Relaxed point defects in BeTe (F-43m)

Each is one defect in a periodic cell, named by the atoms that it adds and removes. Nearby atoms may have rearranged, and its site needn't be the most stable one. Unless it was free, the lattice is the bulk crystal's, which may come from another functional.

Ge in place of one Te atom (Be27GeTe26), relaxed in r2SCAN:
54
Lattice="-8.4875 0 8.4875 0 8.4875 8.4875 -8.4875 8.4875 0" pbc="T T T"
Be -5.65 5.649 0.001
Be -8.49 5.659 2.838
Be -2.845 5.673 2.843
Be -0.268 3.111 3.109
Te -4.249 4.248 4.248
Te -7.069 7.077 4.237
Te -9.902 9.866 4.25
Be -8.491 2.824 5.678
Be -2.859 2.848 5.694
Be -5.677 5.664 5.665
Be -0.009 5.673 5.68
Be -8.451 8.46 5.676
Be -5.628 11.273 5.668
Te -7.069 4.247 7.076
Te -9.902 7.075 7.075
Te -4.236 7.07 7.065
Te -12.759 9.897 7.105
Te -7.065 9.901 7.085
Te -9.907 12.739 7.083
Be -8.46 5.666 8.472
Be -11.316 8.478 8.493
Be -5.644 8.469 8.484
Be -8.487 11.309 8.496
Be -2.828 11.274 8.467
Be -11.323 14.154 8.513
Be -16.917 8.54 8.561
Be -14.252 11.312 8.599
Ge -15.293 9.628 9.636
Te -9.905 4.248 9.874
Te -12.734 7.077 9.9
Te -7.073 7.083 9.903
Te -9.907 9.905 9.906
Te -4.247 9.903 9.9
Te -12.732 12.731 9.904
Te -7.072 12.734 9.903
Te -9.89 15.567 9.901
Be -5.635 5.67 11.294
Be -14.214 8.54 11.266
Be -8.487 8.489 11.32
Be -2.84 8.46 11.288
Be -11.326 11.314 11.329
Be -5.662 11.309 11.319
Te -9.903 7.079 12.735
Te -12.733 9.889 12.717
Te -7.076 9.908 12.738
Te -15.522 12.737 12.742
Te -9.896 12.728 12.734
Te -12.73 15.564 12.739
Be -11.307 14.13 14.144
Be -11.319 8.505 14.153
Be -14.149 16.969 14.151
Te -9.886 9.886 15.566
Te -12.726 12.727 15.563
Te -15.552 15.562 15.568

Ge in place of one Te atom (Be64GeTe63, charge -2), relaxed in r2SCAN:
128
Lattice="-11.3166 0 11.3166 0 11.3166 11.3166 -11.3166 11.3166 0" pbc="T T T"
Be -5.649 2.823 2.826
Be -8.491 5.664 2.826
Be -11.321 8.513 2.835
Be -14.118 11.309 2.836
Te -4.24 4.243 4.241
Te -7.076 7.078 4.241
Te -9.895 9.922 4.224
Te -12.721 12.738 4.234
Be -8.515 8.504 5.641
Be -11.321 11.309 5.63
Be -14.132 14.121 5.646
Be -8.491 2.823 5.668
Be -11.324 5.659 5.665
Be -5.662 5.653 5.654
Te -7.075 4.243 7.076
Te -9.903 7.073 7.073
Te -4.244 7.073 7.073
Te -12.73 9.901 7.072
Te -7.075 9.906 7.068
Te -15.56 12.729 7.073
Te -9.903 12.731 7.063
Te -12.729 15.56 7.07
Be -11.318 2.829 8.521
Be -8.514 5.641 8.504
Be -14.145 5.655 8.488
Be -11.323 8.479 8.485
Be -5.661 8.491 8.491
Be -19.797 11.308 8.515
Be -14.149 11.305 8.484
Be -8.491 11.318 8.479
Be -16.987 14.121 8.501
Be -11.313 14.14 8.479
Be -14.141 16.97 8.492
Te -9.891 4.226 9.92
Te -12.728 7.067 9.904
Te -7.074 7.071 9.903
Te -15.561 9.901 9.903
Te -9.903 9.901 9.901
Te -4.239 9.906 9.904
Te -18.399 12.738 9.912
Te -12.732 12.729 9.901
Te -7.071 12.733 9.901
Te -15.563 15.56 9.904
Te -9.9 15.562 9.9
Te -12.728 18.394 9.905
Be -14.113 2.83 11.314
Be -11.318 5.623 11.315
Be -16.969 5.659 11.308
Be -19.798 8.514 11.312
Be -14.148 8.479 11.309
Be -8.491 8.476 11.321
Be -17.002 11.309 11.311
Be -11.318 11.311 11.315
Be -5.649 11.318 11.321
Be -14.153 14.14 11.32
Be -8.484 14.145 11.314
Be -16.989 16.958 11.342
Be -11.312 16.98 11.321
Be -14.129 19.819 11.343
Be -22.484 11.455 11.467
Be -19.935 14.001 11.453
Te -12.714 4.227 12.742
Te -15.56 7.074 12.73
Te -9.902 7.063 12.731
Te -18.406 9.92 12.737
Te -12.732 9.901 12.73
Te -7.072 9.901 12.732
Te -15.569 12.732 12.73
Te -9.901 12.731 12.731
Te -4.234 12.732 12.732
Ge -21.221 12.752 12.728
Te -18.404 15.546 12.721
Te -12.732 15.562 12.733
Te -7.071 15.561 12.729
Te -15.56 18.39 12.733
Te -9.902 18.399 12.731
Te -12.715 21.235 12.726
Be -19.954 11.461 13.993
Be -22.498 14.002 14.013
Be -14.129 5.641 14.119
Be -16.991 8.503 14.119
Be -11.312 8.476 14.142
Be -14.154 11.318 14.142
Be -8.484 11.311 14.149
Be -17.006 14.146 14.149
Be -11.318 14.145 14.149
Be -19.801 16.94 14.149
Be -14.151 16.976 14.155
Be -16.971 19.796 14.154
Te -18.411 12.723 15.538
Te -21.229 15.545 15.545
Te -12.729 7.07 15.559
Te -15.564 9.905 15.559
Te -9.901 9.901 15.561
Te -12.732 12.733 15.561
Te -7.072 12.73 15.562
Te -15.565 15.558 15.559
Te -9.903 15.562 15.562
Te -18.391 18.385 15.559
Te -12.731 18.391 15.561
Te -15.559 21.217 15.56
Be -19.801 14.146 16.943
Be -14.141 8.491 16.972
Be -16.993 11.345 16.956
Be -11.312 11.318 16.984
Be -14.15 14.151 16.981
Be -22.607 16.958 16.96
Be -16.974 16.972 16.975
Be -19.796 19.796 16.979
Be -14.146 19.8 16.976
Be -16.97 22.622 16.979
Te -12.729 9.906 18.394
Te -15.56 12.731 18.39
Te -9.901 12.731 18.399
Te -18.39 15.558 18.385
Te -12.729 15.558 18.395
Te -21.217 18.39 18.39
Te -15.56 18.389 18.39
Te -18.389 21.217 18.39
Be -14.126 11.345 19.824
Be -16.969 14.151 19.799
Be -19.794 16.976 19.799
Be -22.606 19.819 19.821
Be -16.974 19.8 19.804
Te -12.708 12.723 21.242
Te -15.555 15.558 21.22
Te -18.389 18.391 21.219
Te -21.224 21.236 21.235

Ge in place of one Te atom (Be64GeTe63, charge -1, atomic moments summing to 0.6 μB), relaxed in r2SCAN:
128
Lattice="-11.3166 0 11.3166 0 11.3166 11.3166 -11.3166 11.3166 0" pbc="T T T"
Be -8.489 5.658 2.83
Be -11.321 8.496 2.833
Be -14.119 11.311 2.823
Te -4.234 4.236 4.241
Te -7.07 7.068 4.248
Te -9.896 9.899 4.24
Te -12.667 12.739 4.181
Be -11.309 11.311 5.634
Be -14.115 14.127 5.628
Be -5.657 5.646 5.661
Be -14.145 8.487 5.659
Be -8.5 8.488 5.653
Be -2.828 8.486 5.657
Be -16.971 11.312 5.665
Te -7.076 4.237 7.083
Te -9.904 7.07 7.078
Te -4.244 7.068 7.074
Te -12.733 9.911 7.067
Te -7.074 9.901 7.071
Te -15.561 12.735 7.074
Te -9.9 12.732 7.065
Te -12.729 15.553 7.064
Be -11.328 2.823 8.509
Be -8.501 5.647 8.501
Be -16.977 8.488 8.491
Be -11.322 8.489 8.481
Be -5.66 8.486 8.49
Be -19.812 11.314 8.518
Be -14.151 11.312 8.485
Be -8.488 11.316 8.482
Be -17.007 14.127 8.52
Be -11.313 14.139 8.482
Be -14.147 16.962 8.487
Te -9.915 4.245 9.918
Te -12.74 7.085 9.896
Te -7.076 7.07 9.905
Te -15.571 9.913 9.904
Te -9.904 9.904 9.9
Te -4.242 9.901 9.903
Te -12.734 12.731 9.901
Te -7.072 12.731 9.902
Te -15.57 15.553 9.905
Te -9.902 15.559 9.901
Te -12.735 18.384 9.899
Te -18.455 12.743 9.968
Be -14.125 2.821 11.306
Be -11.328 5.666 11.305
Be -19.802 8.498 11.316
Be -14.155 8.49 11.313
Be -8.489 8.486 11.319
Be -17.006 11.314 11.326
Be -11.319 11.314 11.316
Be -5.651 11.316 11.318
Be -14.153 14.139 11.322
Be -8.486 14.144 11.316
Be -16.988 16.963 11.331
Be -11.316 16.975 11.318
Be -14.14 19.803 11.329
Be -22.545 11.386 11.411
Be -19.976 14.139 11.486
Te -12.712 4.24 12.719
Te -15.557 7.07 12.731
Te -9.902 7.076 12.732
Te -18.398 9.902 12.741
Te -12.735 9.904 12.731
Te -7.07 9.904 12.734
Ge -21.207 12.598 12.718
Te -15.571 12.733 12.734
Te -9.903 12.731 12.732
Te -4.235 12.732 12.73
Te -18.406 15.561 12.745
Te -12.734 15.559 12.733
Te -7.071 15.559 12.731
Te -15.565 18.386 12.734
Te -9.903 18.39 12.732
Te -12.728 21.215 12.724
Be -22.474 14.135 13.993
Be -14.132 5.645 14.133
Be -16.983 8.488 14.135
Be -11.315 8.486 14.145
Be -14.154 11.317 14.146
Be -8.486 11.314 14.149
Be -19.902 11.388 14.062
Be -11.319 14.144 14.149
Be -5.652 14.138 14.143
Be -16.996 14.14 14.158
Be -19.79 16.983 14.159
Be -14.15 16.972 14.152
Be -16.966 19.806 14.152
Te -18.402 12.717 15.55
Te -21.205 15.558 15.544
Te -12.729 7.069 15.558
Te -15.563 9.901 15.56
Te -9.901 9.904 15.564
Te -12.732 12.731 15.562
Te -7.071 12.731 15.563
Te -15.564 15.559 15.563
Te -9.903 15.559 15.563
Te -18.382 18.403 15.57
Te -12.733 18.388 15.563
Te -15.553 21.228 15.562
Be -16.985 11.331 16.967
Be -11.316 11.316 16.984
Be -19.791 14.138 16.957
Be -14.149 14.146 16.979
Be -8.492 14.138 16.983
Be -22.62 16.962 16.963
Be -16.973 16.974 16.979
Be -11.322 16.972 16.981
Be -19.799 19.807 16.985
Te -12.732 9.901 18.392
Te -15.561 12.731 18.391
Te -9.905 12.732 18.4
Te -18.389 15.56 18.387
Te -12.733 15.559 18.394
Te -21.217 18.386 18.386
Te -15.562 18.396 18.391
Te -18.391 21.229 18.399
Be -14.136 11.331 19.815
Be -16.972 14.146 19.803
Be -19.799 16.973 19.802
Be -14.148 16.975 19.803
Be -22.622 19.804 19.812
Te -12.72 12.717 21.231
Te -15.557 15.559 21.219
Te -18.39 18.389 21.22
Te -21.228 21.217 21.225
Be -16.971 16.972 22.629

Ge in place of one Te atom (Be64GeTe63, charge +1, atomic moments summing to 0.6 μB), relaxed in r2SCAN:
128
Lattice="-11.3166 0 11.3166 0 11.3166 11.3166 -11.3166 11.3166 0" pbc="T T T"
Be -8.489 5.655 2.832
Be -2.853 5.677 2.846
Be -11.311 8.501 2.826
Be -5.655 8.48 2.855
Be -0.296 3.123 3.122
Te -4.252 4.24 4.247
Te -7.075 7.07 4.248
Te -9.892 9.922 4.232
Te -12.735 12.701 4.249
Be -2.856 2.849 5.686
Be -11.316 5.661 5.654
Be -5.663 5.662 5.668
Be -0.018 5.676 5.683
Be -14.143 8.487 5.656
Be -8.482 8.491 5.661
Be -2.836 8.484 5.665
Be -11.288 11.306 5.679
Be -5.649 11.312 5.672
Be -8.473 14.117 5.686
Te -7.082 4.241 7.079
Te -9.907 7.075 7.074
Te -4.249 7.071 7.079
Te -12.732 9.906 7.072
Te -7.073 9.903 7.075
Te -15.577 12.721 7.09
Te -9.901 12.73 7.087
Te -12.734 15.557 7.082
Be -5.672 2.853 8.5
Be -8.486 5.663 8.488
Be -2.84 5.661 8.493
Be -11.314 8.489 8.489
Be -5.661 8.488 8.491
Be -0.027 8.482 8.485
Be -14.141 11.315 8.497
Be -8.482 11.309 8.498
Be -2.842 11.313 8.478
Be -11.316 14.142 8.502
Be -5.659 14.139 8.488
Be -8.489 16.972 8.493
Te -9.919 4.229 9.912
Te -12.732 7.075 9.905
Te -7.077 7.07 9.906
Te -15.559 9.899 9.904
Te -9.907 9.903 9.905
Te -4.245 9.904 9.902
Te -18.424 12.69 9.934
Te -12.735 12.73 9.906
Te -7.076 12.736 9.905
Te -15.568 15.557 9.912
Te -9.902 15.564 9.903
Te -12.736 18.387 9.905
Be -11.312 0.08 11.278
Be -8.498 2.848 11.306
Be -11.3 5.683 11.313
Be -5.663 5.659 11.315
Be -14.144 8.486 11.322
Be -8.484 8.496 11.313
Be -2.826 8.497 11.31
Be -16.956 11.301 11.333
Be -11.316 11.317 11.322
Be -5.669 11.31 11.311
Be -14.144 14.144 11.323
Be -8.491 14.146 11.32
Be -2.858 14.12 11.302
Be -11.319 16.971 11.319
Be -5.663 16.973 11.318
Be -8.49 19.792 11.322
Ge -20.962 12.351 12.495
Te -12.741 4.245 12.701
Te -15.569 7.077 12.731
Te -9.902 7.084 12.731
Te -18.388 9.9 12.727
Te -12.734 9.901 12.731
Te -7.076 9.903 12.736
Te -15.558 12.73 12.736
Te -9.903 12.732 12.732
Te -4.258 12.73 12.728
Te -18.412 15.537 12.748
Te -12.733 15.56 12.734
Te -7.073 15.564 12.731
Te -15.561 18.393 12.738
Te -9.905 18.388 12.734
Te -12.707 21.252 12.722
Be -8.486 5.681 14.13
Be -11.318 8.496 14.147
Be -5.661 8.49 14.145
Be -8.492 11.317 14.145
Be -2.849 11.309 14.118
Be -19.78 11.381 14.148
Be -11.317 14.144 14.146
Be -5.672 14.142 14.145
Be -14.142 16.976 14.145
Be -14.143 11.312 14.152
Be -16.964 14.139 14.157
Te -12.731 7.073 15.561
Te -15.56 9.9 15.564
Te -9.903 9.901 15.562
Te -18.37 12.735 15.578
Te -12.732 12.732 15.56
Te -7.076 12.731 15.562
Te -21.19 15.559 15.569
Te -15.558 15.565 15.561
Te -9.905 15.561 15.561
Te -18.393 18.391 15.56
Te -12.729 18.399 15.557
Te -15.559 21.223 15.56
Be -8.493 8.487 16.972
Be -11.322 11.313 16.971
Be -5.667 11.315 16.969
Be -14.146 14.142 16.974
Be -8.492 14.144 16.972
Be -16.975 16.972 16.974
Te -12.735 9.901 18.39
Te -15.561 12.733 18.39
Te -9.907 12.731 18.385
Te -18.392 15.563 18.393
Te -12.733 15.567 18.384
Te -21.219 18.395 18.399
Te -15.56 18.39 18.388
Te -18.392 21.216 18.386
Be -8.502 11.302 19.781
Be -11.327 14.144 19.787
Be -14.145 16.973 19.803
Be -16.975 19.802 19.803
Te -12.749 12.741 21.195
Te -15.565 15.563 21.22
Te -18.391 18.393 21.22
Te -21.211 21.221 21.219

Ge in place of one Te atom (Be64GeTe63, charge +2), relaxed in r2SCAN:
128
Lattice="-11.3166 0 11.3166 0 11.3166 11.3166 -11.3166 11.3166 0" pbc="T T T"
Be -2.851 5.681 2.849
Be -5.643 8.473 2.866
Be -0.28 3.124 3.109
Te -4.247 4.244 4.24
Te -7.07 7.067 4.247
Te -9.906 9.899 4.245
Te -12.724 12.696 4.238
Be -2.851 2.861 5.68
Be -5.652 5.66 5.664
Be -0.02 5.681 5.681
Be -14.143 8.489 5.656
Be -8.453 8.476 5.672
Be -2.831 8.484 5.66
Be -11.291 11.311 5.689
Be -5.641 11.306 5.675
Be -8.479 14.131 5.694
Te -7.077 4.244 7.07
Te -9.906 7.082 7.067
Te -4.244 7.076 7.073
Te -12.729 9.903 7.072
Te -7.069 9.905 7.077
Te -15.562 12.723 7.074
Te -9.898 12.734 7.084
Te -12.728 15.56 7.076
Be -5.64 2.862 8.467
Be -14.146 5.659 8.485
Be -8.469 5.681 8.465
Be -2.835 5.66 8.481
Be -16.976 8.488 8.489
Be -11.309 8.494 8.493
Be -5.656 8.484 8.485
Be -0.037 8.474 8.472
Be -14.136 11.319 8.496
Be -8.481 11.313 8.498
Be -2.846 11.307 8.469
Be -11.314 14.145 8.5
Be -5.661 14.14 8.491
Be -8.491 16.971 8.493
Te -9.934 4.249 9.893
Te -12.732 7.077 9.9
Te -7.076 7.076 9.904
Te -15.56 9.903 9.904
Te -9.9 9.907 9.903
Te -4.247 9.906 9.899
Te -18.402 12.691 9.914
Te -12.729 12.733 9.905
Te -7.073 12.734 9.903
Te -15.558 15.559 9.906
Te -9.901 15.562 9.904
Te -12.735 18.384 9.899
Be -8.221 3.111 11.049
Be -11.307 5.7 11.325
Be -5.635 5.682 11.294
Be -14.139 8.493 11.323
Be -8.484 8.501 11.314
Be -2.839 8.478 11.279
Be -16.943 11.309 11.342
Be -11.312 11.318 11.32
Be -5.667 11.313 11.311
Be -14.133 14.144 11.319
Be -8.489 14.142 11.319
Be -2.865 14.132 11.308
Be -11.317 16.967 11.316
Be -5.664 16.972 11.321
Be -8.49 19.784 11.32
Te -12.741 4.251 12.697
Te -15.565 7.081 12.727
Te -9.902 7.09 12.731
Te -18.387 9.897 12.726
Te -12.73 9.907 12.732
Te -7.074 9.907 12.73
Ge -21.201 12.043 12.717
Te -15.549 12.733 12.734
Te -9.902 12.733 12.731
Te -4.254 12.734 12.727
Te -12.729 15.562 12.732
Te -7.075 15.563 12.73
Te -15.553 18.4 12.736
Te -9.902 18.386 12.731
Te -12.726 21.222 12.736
Te -18.381 15.564 12.766
Be -8.496 5.701 14.136
Be -11.319 8.501 14.149
Be -5.663 8.495 14.14
Be -8.491 11.318 14.142
Be -2.858 11.313 14.122
Be -11.314 14.142 14.144
Be -5.67 14.145 14.144
Be -14.138 16.972 14.142
Be -8.486 16.967 14.147
Be -11.31 19.788 14.143
Be -19.727 11.338 14.222
Be -14.135 11.312 14.151
Be -16.939 14.131 14.155
Te -12.729 7.076 15.558
Te -15.556 9.905 15.564
Te -9.903 9.907 15.559
Te -18.361 12.748 15.589
Te -12.73 12.734 15.559
Te -7.075 12.733 15.557
Te -21.184 15.567 15.57
Te -15.556 15.567 15.563
Te -9.903 15.563 15.558
Te -18.387 18.394 15.561
Te -12.729 18.395 15.559
Te -15.559 21.22 15.557
Be -8.493 8.493 16.968
Be -11.321 11.313 16.965
Be -5.666 11.319 16.966
Be -14.142 14.14 16.972
Be -8.489 14.145 16.962
Be -16.973 16.976 16.976
Be -11.311 16.973 16.968
Te -12.735 9.906 18.385
Te -15.561 12.738 18.388
Te -9.905 12.734 18.378
Te -18.386 15.567 18.393
Te -12.734 15.568 18.384
Te -21.214 18.398 18.395
Te -15.56 18.397 18.389
Te -18.39 21.219 18.388
Be -8.511 11.309 19.771
Be -11.324 14.134 19.767
Te -12.763 12.752 21.185
Te -15.564 15.568 21.215
Te -18.39 18.393 21.219
Te -21.213 21.215 21.217
Be -11.389 11.35 22.547
